Relaxed crystal structures

Ba2(NO3)(OH)3 (P-62m), relaxed in r2SCAN:
{"group": "P-62m", "cell": {"a": 6.94, "c": 3.808}, "sites": [["Ba", "2c", "1/3", "2/3", 0], ["N", "1a", 0, 0, 0], ["H", "3g", 0.3092, 0, 0.5], ["O", "3f", 0.8194, 0, 0], ["O", "3g", 0.4483, 0, 0.5]]}

BN (P-6m2), relaxed in r2SCAN:
{"group": "P-6m2", "cell": {"a": 2.5, "c": 3.757}, "sites": [["B", "1a", 0, 0, 0], ["N", "1c", "1/3", "2/3", 0]]}
